Relaxed surfaces of AlPO4 (P6422)

Miller indices refer to the conventional cell with roughly a = 5.1 Å, c = 11.2 Å. A slab's termination, or an adsorbate's site, needn't be the most stable one. Unless it was free, the lattice is the bulk crystal's, which may come from another functional.

A (10-12) slab (9 Al, 36 O and 9 P atoms), relaxed in r2SCAN with the first 18 atoms held:
54
Lattice="5.1221 0 0 0 14.3428 0 0 0 25.04" pbc="T T F"
O 3.549 11.638 11.109
O 0.905 4.482 11.304
P 1.281 0.312 11.939
Al 3.842 7.483 11.939
O 2.478 1.216 12.201
O 0.083 8.492 12.283
O 4.217 5.853 12.384
O 1.573 13.218 12.353
P 0 4.635 12.52
Al 2.561 11.807 12.52
O 4.217 3.418 12.656
O 1.573 10.396 12.687
O 0.083 0.779 12.757
O 2.478 8.055 12.839
Al 3.842 1.788 13.101
P 1.281 8.959 13.101
O 0.905 4.789 13.736
O 3.549 11.976 13.931
O 3.381 3.24 7.083
O 2.14 8.643 8.147
P 3.859 3.369 8.453
O 0.141 3.987 8.643
O 2.414 11.398 8.902
Al 1.29 10.06 8.955
O 3.991 1.902 9.139
O 4.859 10.888 9.063
O 4.012 13.24 9.237
O 1.376 6.52 9.381
Al 4.661 0.451 9.499
O 2.928 4.112 9.452
P 2.113 7.839 9.49
Al 1.331 4.749 9.623
P 3.725 11.763 9.587
O 3.463 7.624 10.204
O 1.356 8.937 10.302
O 0.974 0.344 10.428
O 0.974 8.927 14.612
O 1.356 0.334 14.738
O 3.463 1.647 14.836
Al 1.331 4.522 15.417
P 2.113 1.432 15.55
Al 4.661 8.82 15.541
P 3.725 11.851 15.453
O 2.928 5.159 15.588
O 1.376 2.751 15.659
O 4.012 10.374 15.803
O 3.991 7.369 15.901
O 4.859 12.726 15.977
O 2.414 12.215 16.138
Al 1.29 13.553 16.085
O 0.141 5.284 16.397
P 3.859 5.901 16.586
O 2.14 0.628 16.893
O 3.381 6.031 17.957

A (10-11) slab (18 Al, 72 O and 18 P atoms), relaxed in r2SCAN with the first 38 atoms held:
108
Lattice="10.2443 0 0 2.5611 12.1114 0 0 0 26.303" pbc="T T F"
Al 5.122 1.871 11.088
Al 10.244 1.871 11.088
O 4.134 0.567 11.654
O 9.256 0.567 11.654
Al 3.842 9.674 11.776
Al 8.964 9.674 11.776
O 5.205 10.739 11.815
O 10.327 10.739 11.815
O 6.027 6.617 12.031
O 11.149 6.617 12.031
O 0.988 2.439 12.39
O 6.11 2.439 12.39
O 2.478 10.48 12.473
O 7.6 10.48 12.473
P 6.403 11.422 12.464
P 11.525 11.422 12.464
O 4.217 8.241 12.671
O 9.339 8.241 12.671
P 5.122 7.114 13.151
P 10.244 7.114 13.151
O 4.217 5.987 13.632
O 9.339 5.987 13.632
P 1.281 2.806 13.839
P 6.403 2.806 13.839
O 2.478 3.748 13.83
O 7.6 3.748 13.83
O 6.11 11.79 13.913
O 11.232 11.79 13.913
O 6.027 7.611 14.271
O 11.149 7.611 14.271
O 5.205 3.489 14.488
O 10.327 3.489 14.488
Al 3.842 4.554 14.527
Al 8.964 4.554 14.527
O 1.573 1.55 14.649
O 6.695 1.55 14.649
Al 2.561 0.246 15.215
Al 7.683 0.246 15.215
O 1.162 1.796 7.253
O 6.937 1.884 7.578
O 8.529 8.311 7.872
O 2.22 9.501 7.855
O 4.893 0.401 7.981
O 9.867 0.049 8.348
P 0.958 0.722 8.33
Al 1.128 3.233 8.305
Al 6.322 11.336 8.347
O 9.728 11.572 8.346
P 6.375 0.821 8.406
O 9.737 3.862 8.398
Al 11.254 10.807 8.435
O 4.675 11.855 8.397
O 2.685 4.014 8.557
O 6.568 9.736 8.677
P 7.652 8.612 9.007
O 1.951 7.401 9.344
P 2.23 8.903 9.283
O 6.728 7.462 9.489
O 1.01 1.712 9.603
O 4.784 5.239 9.633
P 9.087 4.421 9.721
P 3.553 4.35 9.836
O 7.624 4.852 9.784
O 6.203 1.173 9.916
O 11.306 9.733 9.861
O 9.967 5.634 9.999
O 3.499 9.213 10.099
O 8.399 9.167 10.24
Al 6.297 6.024 10.295
O 3.993 3.026 10.444
Al 11.536 6.219 10.438
O 9.274 3.279 10.734
O 2.544 5.037 10.751
O 3.194 8.691 15.466
Al 11.909 7.906 15.754
O 4.076 11.04 15.793
Al 6.594 8.049 15.933
O 9.267 11.098 15.91
O 8.526 4.847 16.159
O 3.512 5.041 16.195
O 8.257 8.879 16.326
O 3.672 0.804 16.395
O 8.824 0.938 16.361
O 10.916 9.292 16.361
P 3.943 9.648 16.41
O 1.246 4.039 16.535
O 6.799 6.549 16.71
O 5.333 9.066 16.679
P 9.392 9.798 16.707
O 1.7 6.573 16.871
P 2.222 5.129 17.034
P 7.852 5.589 17.345
O 3.022 9.749 17.675
O 4.848 2.432 17.827
P 3.86 1.185 17.891
P 8.984 1.201 17.869
Al 11.598 10.309 17.903
Al 1.381 3.071 18.028
O 6.933 4.486 18.009
Al 6.429 2.901 18.095
O 10.067 2.218 18.181
O 9.783 10.09 18.174
O 2.494 1.806 18.315
O 8.798 6.208 18.276
O 7.638 1.722 18.405
O 2.315 4.648 18.5
O 11.84 11.936 18.496
O 4.357 0.111 18.749

A (11-24) slab (18 Al, 72 O and 18 P atoms), relaxed in r2SCAN with the first 44 atoms held:
108
Lattice="8.8718 0 0 0 15.23 0 0 0 26.9735" pbc="T T F"
P 6.654 7.145 10.96
Al 6.654 14.76 10.96
O 7.868 3.092 11.132
O 8.012 10.749 11.282
O 3.576 12.546 11.901
O 3.432 4.973 12.052
P 2.218 0.92 12.223
Al 2.218 8.535 12.223
O 7.008 6.986 12.433
Al 0 3.171 12.539
O 1.004 4.58 12.484
P 0 10.786 12.539
O 0.86 12.041 12.457
O 1.864 14.699 12.522
O 1.004 1.763 12.594
O 1.864 6.874 12.556
O 0.86 9.532 12.622
O 7.008 14.587 12.645
P 2.218 5.423 12.855
Al 2.218 13.038 12.855
O 3.432 1.369 13.027
O 3.576 9.027 13.178
O 8.012 10.823 13.796
O 7.868 3.251 13.947
Al 6.654 6.812 14.118
P 6.654 14.427 14.118
O 2.572 5.263 14.328
Al 4.436 1.449 14.434
O 5.44 2.857 14.379
P 4.436 9.064 14.434
O 5.296 10.318 14.352
O 6.3 12.976 14.417
O 5.44 0.04 14.489
O 6.3 5.151 14.451
O 5.296 7.809 14.517
O 2.572 12.864 14.54
P 6.654 3.7 14.75
Al 6.654 11.315 14.75
O 7.868 14.877 14.922
O 8.012 7.304 15.073
O 3.576 9.101 15.691
O 3.432 1.528 15.842
Al 2.218 5.09 16.014
P 2.218 12.705 16.014
O 7.607 14.143 7.619
O 1.224 5.553 7.906
O 2.654 10.175 8.265
O 0.846 13.083 8.537
O 0.602 0.327 8.663
P 8.623 14.209 8.664
O 7.024 2.79 8.809
O 0.968 8.311 8.82
Al 1.939 11.828 8.872
O 1.5 3.252 9.003
P 1.909 4.74 9.039
O 3.432 4.807 9.154
Al 0.46 6.671 9.159
Al 1.326 1.613 9.443
P 1.879 9.421 9.366
O 3.4 12.61 9.415
O 1.114 10.64 9.931
O 7.818 6.888 10.017
O 8.067 14.123 10.13
P 6.67 2.631 10.225
O 1.308 5.539 10.222
O 2.683 8.793 10.53
O 5.229 11.341 10.526
Al 4.453 4.839 10.619
O 5.464 6.289 10.591
P 4.349 12.625 10.59
O 5.225 13.84 10.554
O 2.427 1.135 10.706
O 6.328 1.185 10.674
O 5.447 3.462 10.727
O 6.205 8.619 10.741
Al 6.471 10.267 10.785
O 1.009 1.16 16.238
Al 2.035 9.583 16.188
O 1.768 11.231 16.233
O 1.894 3.435 16.303
O 6.864 3.485 16.267
O 0.788 6.01 16.419
P 8.785 7.225 16.383
O 0.793 8.508 16.448
O 7.12 11.055 16.443
O 1.029 13.562 16.383
Al 0.017 15.011 16.354
P 2.232 1.986 16.747
O 3.631 5.729 16.843
O 5.744 14.313 16.752
O 5.549 9.21 17.043
O 3.383 12.961 16.956
Al 5.764 3.007 17.531
O 7.836 7.241 17.558
P 6.315 10.429 17.608
Al 4.896 13.18 17.814
O 7.868 15.044 17.819
P 6.345 15.111 17.935
O 5.937 1.368 17.973
Al 6.375 8.023 18.102
O 2.581 1.82 18.164
O 5.406 11.54 18.153
O 5.036 4.292 18.309
P 4.187 5.642 18.309
O 5.283 6.766 18.436
O 7.09 9.675 18.709
O 5.661 14.297 19.068
O 3.172 5.708 19.354

A (11-22) slab (15 Al, 60 O and 15 P atoms), relaxed in r2SCAN with the first 34 atoms held:
90
Lattice="8.8718 0 0 0 12.3792 0 0 0 25.6162" pbc="T T F"
Al 2.218 1.83 10.865
O 0.86 2.901 10.939
P 6.654 8.02 10.865
O 5.44 8.936 10.96
O 7.008 0.42 11.539
O 7.868 8.694 11.492
O 3.576 2.59 11.623
O 6.3 6.73 11.594
O 1.864 0.351 11.691
O 8.012 4.49 11.662
O 2.572 6.661 11.745
O 3.432 10.766 11.792
O 5.296 4.18 12.345
O 1.004 10.524 12.325
Al 6.654 5.25 12.42
P 2.218 11.44 12.42
P 4.436 3.011 12.808
Al 0 9.2 12.808
Al 6.654 0.771 13.197
P 2.218 6.96 13.197
O 5.296 1.841 13.271
O 1.004 7.876 13.292
O 3.432 7.634 13.824
O 1.864 5.67 13.926
O 2.572 11.739 13.871
O 8.012 1.531 13.955
O 3.576 3.431 13.993
O 6.3 11.67 14.022
O 7.008 5.601 14.077
O 7.868 9.707 14.124
O 0.86 3.12 14.677
O 5.44 9.465 14.656
Al 2.218 4.191 14.751
P 6.654 10.38 14.751
O 2.161 2.087 6.792
O 0.655 0.005 7.125
O 5.394 5.986 7.327
P 1.07 1.462 7.511
O 8.599 2.232 7.593
O 3.281 4.422 7.664
O 3.839 8.418 7.835
P 4.617 4.847 8.057
O 1.51 9.938 8.129
O 5.648 3.74 8.371
Al 7.195 2.809 8.478
Al 5.123 7.302 8.452
Al 0.865 11.585 8.635
P 2.701 9.104 8.666
O 1.613 0.955 9.13
O 6.723 1.313 9.268
O 8.083 4.018 9.327
O 6.662 7.716 9.335
O 4.208 5.977 9.412
O 3.447 10.203 9.403
O 2.105 7.944 9.478
O 8.248 11.66 9.632
O 5.765 11.503 9.899
P 6.978 0.042 10.059
Al 2.517 6.322 10.059
O 1.142 5.245 10.152
P 0.114 4.178 10.519
Al 4.635 10.414 10.609
P 0.027 1.948 15.119
Al 4.333 8.077 15.227
P 7.027 6.19 15.513
Al 2.362 12.225 15.533
O 0.949 0.843 15.564
O 3.082 9.326 15.599
O 5.818 7.099 15.685
O 8.375 6.869 15.921
O 4.09 0.14 16.091
O 7.983 2.351 16.295
O 2.949 6.883 16.286
O 6.689 10.755 16.275
O 2.773 4.377 16.357
O 6.843 4.957 16.448
Al 6.605 3.297 16.617
O 1.819 11.097 16.742
O 5.211 2.378 16.793
Al 1.118 7.219 16.794
P 2.579 9.793 16.952
Al 5.148 11.203 17.077
P 2.94 5.593 17.301
P 4.348 1.206 17.357
O 1.564 8.786 17.528
O 3.908 10.088 17.737
O 3.061 1.6 17.907
O 1.488 5.886 17.858
O 5.322 0.248 18.107
O 4.084 5.513 18.203
